Relaxed point defects in YMoN2 (Pnma)

Each is one defect in a periodic cell, named by the atoms that it adds and removes. Nearby atoms may have rearranged, and its site needn't be the most stable one. Unless it was free, the lattice is the bulk crystal's, which may come from another functional.

C in place of one N atom (CMo24N47Y24), relaxed in r2SCAN:
96
Lattice="-5.7046 -9.5689 0 0 -19.1378 0 11.4093 9.5689 10.5476" pbc="T T T"
N -1.369 -18.34 0.072
N -1.37 -15.149 0.069
N -1.368 -11.964 0.074
N -1.37 -8.771 0.077
N -1.368 -5.579 0.074
N -1.37 -2.394 0.069
Mo -2.481 -23.124 0.971
Mo -2.48 -19.94 0.971
Mo -2.48 -16.741 0.971
Mo -2.481 -13.557 0.971
Mo -2.481 -10.373 0.97
Mo -2.481 -7.17 0.97
Y 0.453 -18.34 1.532
Y 0.452 -15.132 1.528
Y 0.452 -2.411 1.528
Y 0.453 -11.956 1.552
Y 0.453 -8.771 1.555
Y 0.453 -5.587 1.552
N -0.922 -19.932 2.637
N -0.922 -16.748 2.637
N 1.92 -16.718 2.638
N -0.936 -13.558 2.639
N 1.918 -13.545 2.634
N -0.937 -10.368 2.636
N 1.921 -10.363 2.641
N -0.937 -7.175 2.636
N 1.921 -7.18 2.641
N -0.936 -3.985 2.639
N 1.918 -3.998 2.634
N 1.92 -0.825 2.638
Y 3.302 -15.143 3.724
Y 3.294 -11.959 3.73
Y 3.3 -8.771 3.726
Y 3.294 -5.584 3.73
Y 3.302 -2.4 3.724
Y 3.294 0.797 3.7
Mo 0.392 -20.016 4.27
Mo 0.392 -16.665 4.27
Mo 0.354 -13.535 4.304
Mo 0.356 -10.362 4.308
Mo 0.356 -7.181 4.308
Mo 0.354 -4.008 4.304
C 1.251 -18.34 5.054
N 1.457 -15.123 5.189
N 1.473 -11.953 5.203
N 1.476 -8.771 5.203
N 1.473 -5.59 5.203
N 1.457 -2.42 5.189
N 4.212 -16.755 5.347
N 4.212 -0.788 5.347
N 4.221 -13.562 5.351
N 4.248 -10.356 5.351
N 4.248 -7.187 5.351
N 4.221 -3.981 5.351
Mo 5.334 -15.158 6.246
Mo 5.334 -2.385 6.246
Mo 5.336 0.797 6.24
Mo 5.334 -11.969 6.257
Mo 5.299 -8.771 6.319
Mo 5.334 -5.574 6.257
Y 2.411 -19.952 6.846
Y 2.411 -16.728 6.846
Y 2.406 -13.545 6.826
Y 2.403 -10.368 6.823
Y 2.403 -7.175 6.823
Y 2.406 -3.998 6.826
N 3.777 -18.34 7.904
N 3.787 -15.153 7.904
N 6.645 -15.158 7.913
N 3.794 -11.96 7.913
N 6.654 -11.968 7.919
N 3.794 -8.771 7.921
N 6.645 -8.771 7.913
N 3.794 -5.583 7.913
N 6.654 -5.575 7.919
N 3.787 -2.39 7.904
N 6.645 -2.385 7.913
N 6.643 0.797 7.91
Y 5.264 -16.747 8.998
Y 5.266 -13.56 8.998
Y 5.268 -10.378 9.014
Y 5.268 -7.165 9.014
Y 5.266 -3.983 8.998
Y 5.264 -0.796 8.998
Mo 8.197 -11.964 9.585
Mo 8.198 -8.771 9.588
Mo 8.197 -5.579 9.585
Mo 8.2 -2.392 9.581
Mo 8.199 0.797 9.587
Mo 8.2 3.987 9.581
N 7.085 -16.743 10.478
N 7.086 -13.554 10.473
N 7.089 -10.366 10.481
N 7.089 -7.177 10.481
N 7.086 -3.989 10.473
N 7.085 -0.8 10.478
